Relaxed structures from a DFT study of these cases:
- an O vacancy with 2 N in place of 2 O beside it near the interface of amorphous Al2O3 on amorphous InGaZnO4
- an O vacancy near the interface of amorphous Al2O3 on amorphous InGaZnO4

They can include metastable forms and reference structures, such as a clean host or a free molecule. Learned potentials proposed many of the starting structures, and made any amorphous part.

A periodic cell (Al52Ga20In20N2O155Zn20, charge +3, net moment 1 μB), relaxed in r2SCAN:
269
Lattice="11 0 0 0 11 0 0 0 25.6374" pbc="T T T"
O 7.597 9.5 0.245
Ga 8.245 3.766 0.324
O 0.26 9.924 0.251
Zn 6.976 0.309 0.436
Zn 3.605 0.549 0.546
In 2.564 3.955 0.506
O 5.656 7.258 0.732
O 8.937 5.327 1.114
Ga 5.694 5.351 1.079
In 10.923 6.112 1.133
In 9.414 9.059 1.123
O 5.951 3.278 1.183
In 3.497 7.488 1.166
O 1.335 7.734 1.203
O 3.84 5.378 1.394
O 3.428 9.778 1.406
O 3.144 2.181 1.541
O 9.023 2.624 1.586
Zn 10.928 2.832 1.618
O 0.492 0.943 1.741
Zn 1.564 9.729 1.778
O 5.831 0.358 2.012
O 0.91 4.393 2.146
Ga 5.941 2.084 2.524
O 9.757 7.474 2.588
O 8.966 10.433 2.663
O 6.364 5.603 2.897
Zn 8.454 5.812 2.973
Ga 10.532 0.242 3.128
In 4.684 9.95 3.082
O 4.201 7.839 3.242
Ga 2.974 1.858 3.307
Zn 8.861 2.83 3.493
O 0.634 9.696 3.546
O 4.676 2.567 3.83
O 1.266 6.572 3.795
Ga 0.042 7.915 3.849
O 7.175 1.945 3.899
Zn 4.989 4.582 3.858
Ga 1.434 4.687 3.888
O 3.22 0.168 3.979
In 6.051 7.396 4.245
O 6.334 9.457 4.235
O 1.726 2.72 4.283
O 9.2 4.528 4.274
O 10.011 1.433 4.39
In 7.831 10.922 4.468
O 3.233 4.97 4.561
Zn 3.044 7 4.617
Zn 1.977 10.175 4.97
O 7.868 6.863 5.062
Ga 5.774 2.187 5.451
O 6.075 4.07 5.542
Zn 0.056 2.496 5.64
O 0.758 4.458 5.711
O 10.81 7.838 5.71
O 2.575 8.533 5.754
In 8.064 4.907 5.939
O 4.865 6.811 5.937
O 9.117 10.045 5.867
O 6.798 0.823 6.136
In 2.744 3.572 6.134
Zn 10.96 5.981 6.269
O 4.176 1.978 6.5
In 8.765 8.128 6.572
O 1.157 10.431 6.805
Zn 5.267 5.139 6.966
O 1.492 2.203 7.142
Ga 1.025 8.524 7.055
Zn 2.773 0.597 7.222
O 9.84 2.158 7.229
O 9.376 6.171 7.289
In 4.01 8.062 7.334
In 10.172 0.022 7.402
O 4.326 10.16 7.6
O 7.043 8.675 7.682
O 7.631 4.197 7.815
O 2.073 7.187 7.835
In 6.461 10.711 7.843
O 3.737 4.229 7.87
O 10.47 8.768 8.272
Ga 4.359 2.534 8.421
In 8.112 2.339 8.496
O 8.419 0.12 8.633
O 6.037 1.782 8.631
O 5.741 5.867 8.637
In 0.325 2.816 8.768
Zn 8.857 5.269 8.947
O 3.289 1.106 9.127
Zn 2.029 5.985 9.267
O 10.976 0.801 9.425
In 6.658 7.569 9.361
O 4.657 8.284 9.444
Ga 4.128 10.219 9.5
O 9.633 3.655 9.718
O 1.622 4.056 9.942
Ga 10.204 7.917 9.912
O 8.569 6.924 10.046
Ga 4.944 5.198 10.133
Zn 1.651 0.393 10.213
O 4.585 3.376 10.349
O 0.412 6.623 10.336
O 5.753 10.572 10.308
N 2.56 9.769 10.484
In 9.284 0.142 10.572
Zn 5.927 1.565 10.63
O 7.881 1.761 10.675
O 3.391 6.087 10.671
Ga 2.885 3.194 11.122
O 5.951 6.445 11.188
Ga 4.258 7.665 11.232
O 9.821 9.239 11.222
N 2.761 8.909 11.498
O 2.047 1.659 11.609
In 9.089 3.008 11.748
In 0.902 5.233 11.764
Zn 7.793 6.443 11.927
Zn 5.327 10.447 12.35
O 10.02 0.931 12.417
O 5.107 1.341 12.387
O 10.957 3.478 12.467
O 8.265 4.73 12.522
O 2.659 4.284 12.593
O 5.167 8.551 12.631
Ga 0.775 1.452 12.882
O 8.118 7.949 13.14
Ga 9.681 8.988 13.078
Ga 1.971 9.287 13.147
O 0.404 8.288 13.446
Ga 6.028 2.071 13.736
O 0.138 5.662 13.664
O 7.88 2.289 13.755
Zn 4.038 4.369 13.834
O 1.494 10.926 13.787
O 5.896 3.919 13.904
Ga 6.523 8.509 13.901
Al 7.726 4.222 14.12
O 6.456 10.344 14.14
Al 10.884 3.999 14.25
O 0.331 2.196 14.5
O 9.496 10.007 14.597
Al 0.462 7.015 14.676
In 9.337 1.099 14.802
O 2.975 9.151 14.806
O 7.418 5.765 15.048
O 9.29 3.897 15.068
O 4.122 5.882 15.222
O 5.443 1.563 15.449
O 5.645 7.744 15.391
O 1.97 6.784 15.482
Al 3.621 7.63 15.502
Al 1.957 10.528 15.535
O 3.248 3.524 15.56
Al 6.268 0.023 15.751
O 0.809 4.255 15.841
Al 5.797 5.866 15.839
O 10.158 7.325 15.78
Al 2.448 5.085 16.001
Al 1.114 2.473 16.149
O 2.207 1.121 16.219
Al 8.566 6.601 16.172
Al 9.791 9.101 16.164
O 7.904 0.401 16.321
O 0.482 9.784 16.285
Al 4.632 2.848 16.411
O 8.118 8.377 16.362
O 10.383 1.959 16.716
O 5.685 4.267 16.745
O 5.477 9.855 16.812
Al 9.499 3.557 16.859
Al 6.492 8.346 17.011
O 8.81 5.218 17.286
O 3.826 7.784 17.319
O 7.875 2.905 17.427
O 6.619 6.498 17.423
O 2.723 10.272 17.552
Al 7.129 4.484 17.741
O 2.445 5.312 17.763
Al 7.843 1.22 17.89
O 4.245 2.079 17.916
Al 4.158 9.428 17.904
O 1.495 2.699 18.007
Al 0.969 9.711 17.998
Al 2.602 1.169 18.103
Al 2.64 6.947 18.383
O 10.118 9.22 18.409
O 1.32 8.078 18.507
O 10.267 3.63 18.551
O 6.394 0.585 18.651
Al 10.815 1.877 18.684
Al 1.108 4.403 18.657
O 0.863 0.306 18.78
O 0.084 5.867 18.827
O 6.679 8.604 18.765
O 9.258 0.917 18.876
Al 9.416 5.186 19.239
Al 7.159 6.904 19.241
Al 10.667 7.556 19.241
O 8.911 6.98 19.329
O 7.405 4.906 19.42
Al 5.067 1.623 19.474
Al 9.427 10.347 19.649
O 4.484 9.431 19.663
O 3.302 0.971 19.829
Al 6.318 10.064 19.856
O 3.381 6.818 19.96
O 1.84 4.327 20.329
O 0.436 1.987 20.428
O 5.957 2.91 20.422
O 5.877 6.506 20.408
O 7.954 10.218 20.519
Al 0.939 0.258 20.699
Al 6.096 4.726 20.842
Al 4.772 7.858 20.804
O 2.047 9.831 20.829
O 5.518 0.47 20.885
O 9.751 4.832 20.941
Al 3.706 10.591 20.932
O 0.104 7.564 20.962
O 10.434 10.382 21.044
Al 2.895 5.555 21.092
Al 1.264 3.074 21.477
O 6.125 8.902 21.489
O 4.327 4.662 21.642
Al 6.581 1.769 21.813
Al 0.013 5.887 21.83
Al 1.636 8.25 21.791
O 3.547 8.273 22.064
O 8.262 2.426 22.219
O 1.765 6.342 22.183
Al 7.565 9.68 22.157
O 7.17 4.947 22.312
Al 8.861 4.294 22.399
O 0.957 0.541 22.5
O 2.662 2.531 22.495
O 0.381 4.031 22.631
O 3.815 10.992 22.72
Al 4.106 3.46 22.928
Al 10.58 10.287 22.859
O 6.955 0.172 22.986
O 9.033 9.128 22.989
O 5.61 2.554 23.087
O 9.738 6.024 23.09
Al 2.426 0.917 23.284
O 0.738 8.916 23.285
O 4.991 6.482 23.643
Al 6.554 5.826 23.725
Al 4.086 7.933 23.696
Al 5.309 10.849 23.669
Al 8.729 1.807 23.831
Al 9.229 7.528 23.796
O 9.978 0.568 24.166
O 9.298 3.608 24.205
O 7.535 7.232 24.229
Al 0.088 3.943 24.334
O 5.313 9.172 24.274
O 4.047 3.55 24.694
O 2.762 8.003 24.812
O 2.119 0.538 24.928
Al 5.708 2.727 24.979
Al 1.006 8.412 25.03
O 5.18 0.905 25.083
O 7.495 2.016 25.109
O 6.665 4.67 25.094
O 0.996 5.154 25.211
Al 6.512 8.279 25.246
O 0.548 2.573 25.337
O 10.242 7.678 25.251
Al 0.431 0.742 25.486

A periodic cell (Al52Ga20In20N2O155Zn20, charge +4), relaxed in HSE06:
269
Lattice="11 0 0 0 11 0 0 0 25.6374" pbc="T T T"
O 7.597 9.482 0.24
O 0.238 9.91 0.234
Ga 8.256 3.77 0.314
Zn 6.962 0.29 0.405
Zn 3.594 0.557 0.518
In 2.587 3.961 0.503
O 5.648 7.271 0.72
O 8.959 5.324 1.109
Ga 5.695 5.367 1.06
In 10.932 6.1 1.107
In 3.499 7.497 1.142
In 9.407 9.044 1.106
O 5.945 3.279 1.173
O 1.336 7.722 1.197
O 3.845 5.39 1.382
O 3.426 9.786 1.398
O 3.128 2.179 1.536
O 9.03 2.659 1.6
Zn 10.941 2.822 1.577
O 0.485 0.924 1.713
Zn 1.557 9.741 1.74
O 5.852 0.356 2.008
O 0.921 4.383 2.142
Ga 5.971 2.081 2.502
O 9.762 7.474 2.569
O 8.98 10.41 2.666
O 6.359 5.617 2.885
Zn 8.458 5.806 2.955
Ga 10.532 0.245 3.105
In 4.689 9.955 3.05
O 4.194 7.848 3.223
Ga 2.997 1.836 3.297
Zn 8.88 2.848 3.509
O 0.638 9.696 3.522
O 4.696 2.555 3.808
Zn 4.982 4.572 3.821
O 1.238 6.543 3.825
Ga 0.054 7.921 3.807
O 7.191 1.95 3.883
Ga 1.46 4.655 3.874
O 3.244 0.155 3.985
In 6.037 7.408 4.213
O 6.326 9.459 4.209
O 1.77 2.7 4.293
O 9.18 4.56 4.32
O 10.041 1.44 4.373
In 7.825 10.914 4.424
O 3.24 4.959 4.57
Zn 3.038 6.993 4.583
Zn 1.981 10.139 4.936
O 7.821 6.873 5.073
Ga 5.766 2.188 5.419
O 6.045 4.067 5.539
Zn 0.064 2.488 5.645
O 0.762 4.427 5.691
O 10.791 7.84 5.678
O 2.55 8.501 5.749
In 7.984 4.922 5.942
O 4.856 6.842 5.921
O 9.07 10.06 5.886
Zn 10.812 5.927 6.045
O 6.801 0.832 6.085
In 2.743 3.547 6.127
O 4.181 1.955 6.499
In 8.761 8.126 6.537
O 1.162 10.417 6.79
Zn 5.194 5.162 6.923
Ga 1.012 8.499 7.032
Zn 2.77 0.588 7.203
O 1.512 2.207 7.178
O 9.347 6.165 7.24
O 9.863 2.131 7.253
In 4.011 8.085 7.309
In 10.185 0.007 7.387
O 4.395 10.144 7.593
O 7.078 8.685 7.69
In 6.534 10.707 7.749
O 7.638 4.169 7.819
O 3.745 4.186 7.859
O 2.129 7.349 7.974
O 10.474 8.753 8.269
Ga 4.388 2.502 8.403
In 8.128 2.33 8.504
O 8.446 0.123 8.63
O 6.051 1.727 8.637
O 5.715 5.889 8.591
In 0.326 2.816 8.772
Zn 8.888 5.248 8.905
O 3.335 1.026 9.127
Zn 2.008 6.051 9.32
In 6.682 7.543 9.315
O 0.031 0.776 9.425
O 4.689 8.323 9.475
Ga 4.239 10.232 9.475
O 9.661 3.657 9.729
Ga 10.189 7.915 9.908
O 1.609 4.087 9.958
O 8.578 6.902 10.023
Ga 4.933 5.2 10.078
Zn 1.719 0.5 10.219
O 4.572 3.388 10.322
O 0.439 6.687 10.425
O 5.755 10.581 10.426
In 9.325 0.145 10.555
Zn 5.966 1.57 10.654
O 7.922 1.764 10.659
O 3.429 6.133 10.671
N 2.654 9.838 10.659
Ga 2.888 3.258 11.139
O 5.983 6.444 11.141
Ga 4.378 7.639 11.235
O 9.808 9.237 11.222
N 2.785 8.974 11.519
O 2.083 1.704 11.651
In 9.099 2.995 11.768
In 0.859 5.222 11.794
Zn 7.815 6.428 11.916
O 10.055 0.931 12.373
O 5.146 1.397 12.417
Zn 5.395 10.492 12.413
O 10.964 3.463 12.496
O 8.284 4.721 12.532
O 2.674 4.362 12.585
O 5.095 8.563 12.675
Ga 0.78 1.452 12.901
O 8.068 7.967 13.11
Ga 9.637 8.985 13.077
Ga 1.897 9.252 13.247
O 0.363 8.25 13.451
O 0.09 5.646 13.682
Ga 6.05 2.111 13.776
O 7.905 2.289 13.76
O 1.522 10.929 13.806
O 5.921 3.951 13.935
Zn 4.043 4.379 13.857
Ga 6.491 8.496 13.923
Al 7.746 4.244 14.139
O 6.445 10.328 14.167
Al 10.868 3.983 14.275
O 0.285 2.162 14.52
O 9.495 10.014 14.589
Al 0.424 6.98 14.708
In 9.323 1.1 14.841
O 2.952 9.129 14.826
O 9.283 3.892 15.1
O 7.428 5.785 15.059
O 4.123 5.885 15.247
O 5.633 7.738 15.406
O 5.459 1.573 15.469
O 1.957 6.759 15.466
Al 3.605 7.61 15.528
O 3.28 3.532 15.555
Al 1.971 10.533 15.59
Al 6.262 0.025 15.776
O 0.826 4.229 15.827
Al 5.804 5.859 15.848
O 10.129 7.326 15.805
Al 2.452 5.068 16.011
O 2.201 1.143 16.228
Al 1.073 2.457 16.175
Al 8.529 6.615 16.233
Al 9.78 9.104 16.165
O 7.899 0.403 16.334
O 0.468 9.791 16.285
Al 4.64 2.855 16.431
O 8.104 8.404 16.367
O 10.361 1.956 16.738
O 5.691 4.275 16.767
O 5.46 9.853 16.818
Al 9.481 3.55 16.889
Al 6.48 8.352 17.023
O 8.803 5.207 17.307
O 3.81 7.78 17.33
O 6.651 6.507 17.414
O 7.866 2.899 17.453
O 2.707 10.265 17.513
Al 7.128 4.476 17.764
O 2.428 5.31 17.766
Al 7.838 1.215 17.91
O 4.236 2.084 17.926
Al 4.14 9.426 17.909
O 1.48 2.7 18.016
Al 0.948 9.708 18.003
Al 2.593 1.182 18.113
Al 2.623 6.941 18.394
O 10.115 9.22 18.412
O 1.311 8.079 18.507
O 10.264 3.63 18.565
O 6.384 0.58 18.651
Al 10.809 1.876 18.704
Al 1.098 4.402 18.671
O 0.865 0.305 18.779
O 0.079 5.867 18.832
O 6.653 8.593 18.773
O 9.256 0.912 18.885
Al 9.412 5.192 19.246
Al 10.662 7.555 19.245
Al 7.153 6.901 19.254
O 8.905 6.982 19.318
O 7.393 4.916 19.433
Al 5.062 1.618 19.48
O 4.468 9.432 19.661
Al 9.422 10.342 19.652
O 3.302 0.958 19.821
Al 6.305 10.06 19.862
O 3.376 6.812 19.962
O 1.839 4.326 20.333
O 0.442 1.981 20.432
O 5.948 2.91 20.425
O 5.869 6.505 20.416
O 7.947 10.205 20.508
Al 0.933 0.251 20.701
Al 4.764 7.858 20.8
O 2.039 9.828 20.828
O 5.514 0.471 20.885
Al 6.084 4.726 20.855
O 9.742 4.835 20.942
Al 3.696 10.583 20.93
O 0.098 7.559 20.961
O 10.428 10.377 21.041
Al 2.89 5.555 21.098
Al 1.265 3.072 21.479
O 6.112 8.912 21.481
O 4.319 4.66 21.654
Al 6.579 1.775 21.811
Al 0.008 5.883 21.827
Al 1.627 8.245 21.788
O 3.54 8.271 22.057
Al 7.558 9.681 22.149
O 8.255 2.434 22.218
O 1.756 6.344 22.179
O 7.162 4.946 22.317
Al 8.855 4.301 22.401
O 0.946 0.533 22.496
O 2.655 2.527 22.499
O 0.378 4.033 22.621
O 3.807 10.993 22.71
Al 4.103 3.449 22.929
Al 10.57 10.278 22.852
O 6.956 0.175 22.976
O 9.024 9.123 22.978
O 5.606 2.547 23.087
O 9.733 6.02 23.084
Al 2.415 0.908 23.274
O 0.726 8.909 23.278
Al 5.307 10.857 23.646
Al 6.551 5.831 23.725
O 4.996 6.5 23.653
Al 4.083 7.945 23.688
Al 8.725 1.81 23.822
Al 9.229 7.526 23.784
O 9.963 0.56 24.15
O 9.297 3.609 24.2
O 7.537 7.233 24.219
Al 0.09 3.928 24.32
O 5.312 9.183 24.259
O 4.053 3.547 24.692
O 2.758 8.009 24.806
O 2.106 0.52 24.913
Al 5.712 2.722 24.976
Al 0.997 8.407 25.017
O 5.183 0.9 25.071
O 7.5 2.02 25.108
O 6.673 4.685 25.102
O 1.005 5.117 25.216
O 10.244 7.666 25.239
Al 6.505 8.276 25.224
O 0.53 2.548 25.309
Al 0.416 0.727 25.457

A periodic cell (Al52Ga20In20N2O155Zn20, charge +3, net moment 1 μB), relaxed in HSE06:
269
Lattice="11 0 0 0 11 0 0 0 25.6374" pbc="T T T"
O 7.597 9.486 0.24
O 0.24 9.915 0.235
Ga 8.25 3.771 0.316
Zn 6.954 0.292 0.418
Zn 3.597 0.561 0.533
In 2.577 3.963 0.503
O 5.648 7.267 0.714
O 8.954 5.331 1.093
Ga 5.687 5.364 1.071
In 10.931 6.107 1.115
In 3.498 7.501 1.146
In 9.407 9.052 1.117
O 5.95 3.276 1.181
O 1.337 7.726 1.183
O 3.836 5.396 1.364
O 3.419 9.781 1.399
O 3.122 2.188 1.539
O 9.023 2.656 1.595
Zn 10.935 2.826 1.593
O 0.469 0.927 1.716
Zn 1.552 9.737 1.754
O 5.814 0.366 1.997
O 0.912 4.394 2.143
Ga 5.965 2.081 2.521
O 9.763 7.476 2.57
O 8.963 10.415 2.673
O 6.351 5.621 2.889
Zn 8.448 5.806 2.942
Ga 10.52 0.243 3.114
In 4.676 9.956 3.061
O 4.198 7.847 3.226
Ga 2.996 1.86 3.307
Zn 8.864 2.827 3.509
O 0.628 9.698 3.525
O 4.697 2.562 3.822
O 1.252 6.567 3.799
Ga 0.042 7.92 3.83
O 7.183 1.922 3.904
Zn 4.997 4.574 3.867
Ga 1.45 4.681 3.879
O 3.223 0.165 3.967
In 6.033 7.409 4.241
O 6.326 9.454 4.189
O 1.765 2.729 4.288
O 9.158 4.547 4.277
O 10.048 1.451 4.371
In 7.813 10.9 4.47
O 3.239 4.98 4.569
Zn 3.035 7.01 4.598
Zn 1.964 10.172 4.95
O 7.827 6.884 5.085
Ga 5.768 2.181 5.458
O 6.062 4.068 5.554
Zn 0.067 2.494 5.654
O 0.755 4.456 5.688
O 10.797 7.848 5.691
O 2.555 8.534 5.743
In 8.027 4.931 5.93
O 9.103 10.053 5.877
O 4.859 6.851 5.95
O 6.759 0.786 6.121
In 2.741 3.576 6.135
Zn 10.903 5.971 6.186
O 4.171 1.985 6.499
In 8.756 8.137 6.569
O 1.151 10.435 6.796
Zn 5.228 5.172 6.956
Ga 1.008 8.528 7.043
Zn 2.764 0.609 7.239
O 9.864 2.126 7.249
O 1.499 2.228 7.158
O 9.363 6.187 7.264
In 3.982 8.101 7.323
In 10.173 0.01 7.41
O 4.334 10.165 7.613
O 7.074 8.698 7.712
O 7.696 4.164 7.782
O 3.741 4.224 7.858
O 2.08 7.252 7.87
In 6.475 10.72 7.86
O 10.468 8.767 8.274
Ga 4.37 2.536 8.415
In 8.138 2.335 8.508
O 8.434 0.132 8.644
O 6.055 1.796 8.624
O 5.807 5.814 8.637
In 0.333 2.802 8.786
Zn 8.875 5.262 8.922
O 3.304 1.11 9.128
Zn 2.011 6.045 9.303
In 6.66 7.544 9.337
O 0.004 0.791 9.438
O 4.675 8.277 9.434
Ga 4.144 10.216 9.507
O 9.649 3.652 9.724
Ga 10.192 7.918 9.914
O 1.608 4.067 9.951
O 8.568 6.916 10.035
Ga 4.952 5.199 10.119
Zn 1.689 0.415 10.241
O 4.578 3.384 10.342
O 5.767 10.582 10.294
O 0.401 6.633 10.376
N 2.603 9.788 10.53
In 9.313 0.15 10.572
Zn 5.948 1.572 10.626
O 3.416 6.099 10.65
O 7.91 1.765 10.676
Ga 2.88 3.222 11.12
O 5.957 6.447 11.172
Ga 4.278 7.669 11.226
O 9.804 9.24 11.224
N 2.777 8.906 11.517
O 2.051 1.69 11.637
In 9.097 3.013 11.755
In 0.887 5.222 11.778
Zn 7.79 6.435 11.922
Zn 5.361 10.45 12.343
O 10.035 0.935 12.407
O 5.158 1.343 12.393
O 10.952 3.48 12.49
O 8.265 4.721 12.533
O 2.675 4.327 12.578
O 5.192 8.555 12.621
Ga 0.779 1.441 12.901
O 8.115 7.942 13.147
Ga 9.677 8.973 13.077
Ga 1.973 9.273 13.163
O 0.401 8.282 13.459
O 0.141 5.654 13.677
Ga 6.046 2.073 13.757
O 7.896 2.289 13.775
Zn 4.042 4.372 13.845
O 1.508 10.916 13.799
O 5.907 3.916 13.924
Ga 6.522 8.508 13.91
Al 7.734 4.222 14.133
O 6.46 10.336 14.161
Al 10.878 3.994 14.265
O 0.299 2.176 14.514
O 9.496 10.008 14.59
Al 0.459 7.005 14.687
In 9.329 1.092 14.812
O 2.964 9.133 14.821
O 9.291 3.907 15.09
O 7.42 5.761 15.063
O 4.125 5.884 15.238
O 5.649 7.739 15.399
O 5.452 1.561 15.461
O 1.967 6.766 15.491
Al 3.613 7.618 15.521
O 3.27 3.527 15.56
Al 1.955 10.518 15.554
Al 6.269 0.019 15.766
O 0.822 4.233 15.839
Al 5.8 5.862 15.848
O 10.146 7.319 15.778
Al 2.451 5.07 16.012
Al 9.789 9.093 16.142
O 2.192 1.12 16.225
Al 1.085 2.456 16.165
Al 8.555 6.6 16.194
O 7.904 0.405 16.328
O 0.47 9.779 16.294
Al 4.641 2.848 16.42
O 8.121 8.38 16.377
O 10.368 1.957 16.732
O 5.689 4.269 16.762
O 5.475 9.85 16.821
Al 9.493 3.555 16.875
Al 6.49 8.342 17.017
O 8.812 5.216 17.302
O 3.822 7.779 17.329
O 7.875 2.906 17.444
O 6.633 6.497 17.424
O 2.714 10.264 17.539
Al 7.132 4.485 17.75
O 2.436 5.306 17.77
Al 7.846 1.22 17.898
O 4.24 2.074 17.918
Al 4.151 9.424 17.905
O 1.488 2.694 18.013
Al 0.957 9.704 18.007
Al 2.596 1.167 18.104
Al 2.632 6.94 18.388
O 10.126 9.214 18.435
O 1.319 8.073 18.513
O 10.271 3.632 18.559
O 6.395 0.584 18.653
Al 10.815 1.875 18.693
Al 1.102 4.399 18.665
O 0.863 0.302 18.784
O 0.084 5.866 18.84
O 6.664 8.591 18.771
O 9.26 0.914 18.883
Al 9.416 5.19 19.244
Al 7.157 6.897 19.248
O 8.908 6.977 19.331
Al 10.665 7.555 19.25
O 7.397 4.909 19.428
Al 5.065 1.616 19.474
O 4.477 9.43 19.661
Al 9.429 10.347 19.654
O 3.305 0.961 19.822
Al 6.313 10.06 19.856
O 3.384 6.811 19.959
O 1.841 4.324 20.332
O 0.443 1.984 20.43
O 5.948 2.909 20.424
O 5.876 6.504 20.416
O 7.952 10.207 20.509
Al 0.935 0.254 20.701
Al 6.09 4.724 20.85
Al 4.771 7.857 20.798
O 2.041 9.83 20.831
O 5.517 0.47 20.883
O 9.745 4.829 20.944
Al 3.7 10.584 20.927
O 0.1 7.56 20.967
O 10.428 10.387 21.05
Al 2.894 5.554 21.093
Al 1.266 3.073 21.478
O 6.118 8.909 21.481
O 4.322 4.659 21.651
Al 6.577 1.774 21.809
Al 0.011 5.882 21.826
Al 1.63 8.247 21.79
O 3.544 8.272 22.055
Al 7.562 9.682 22.148
O 8.254 2.431 22.216
O 1.761 6.343 22.176
O 7.163 4.945 22.317
Al 8.855 4.299 22.401
O 0.951 0.537 22.498
O 2.658 2.528 22.498
O 0.383 4.033 22.624
O 3.81 10.993 22.71
Al 4.105 3.45 22.928
Al 10.574 10.283 22.857
O 6.956 0.175 22.975
O 9.026 9.124 22.98
O 5.607 2.548 23.087
O 9.736 6.022 23.084
Al 2.419 0.911 23.278
O 0.73 8.912 23.28
O 4.997 6.499 23.641
Al 5.308 10.857 23.647
Al 6.551 5.828 23.727
Al 4.087 7.944 23.686
Al 8.722 1.81 23.823
Al 9.23 7.527 23.787
O 9.965 0.564 24.15
O 9.294 3.609 24.195
O 7.537 7.231 24.22
Al 0.086 3.931 24.323
O 5.317 9.182 24.258
O 4.05 3.546 24.692
O 2.762 8.012 24.801
O 2.109 0.531 24.918
Al 5.71 2.724 24.979
Al 1 8.411 25.021
O 5.178 0.902 25.068
O 7.497 2.018 25.107
O 6.664 4.679 25.101
O 0.999 5.124 25.214
O 10.241 7.673 25.242
Al 6.509 8.277 25.226
O 0.527 2.555 25.316
Al 0.418 0.733 25.467
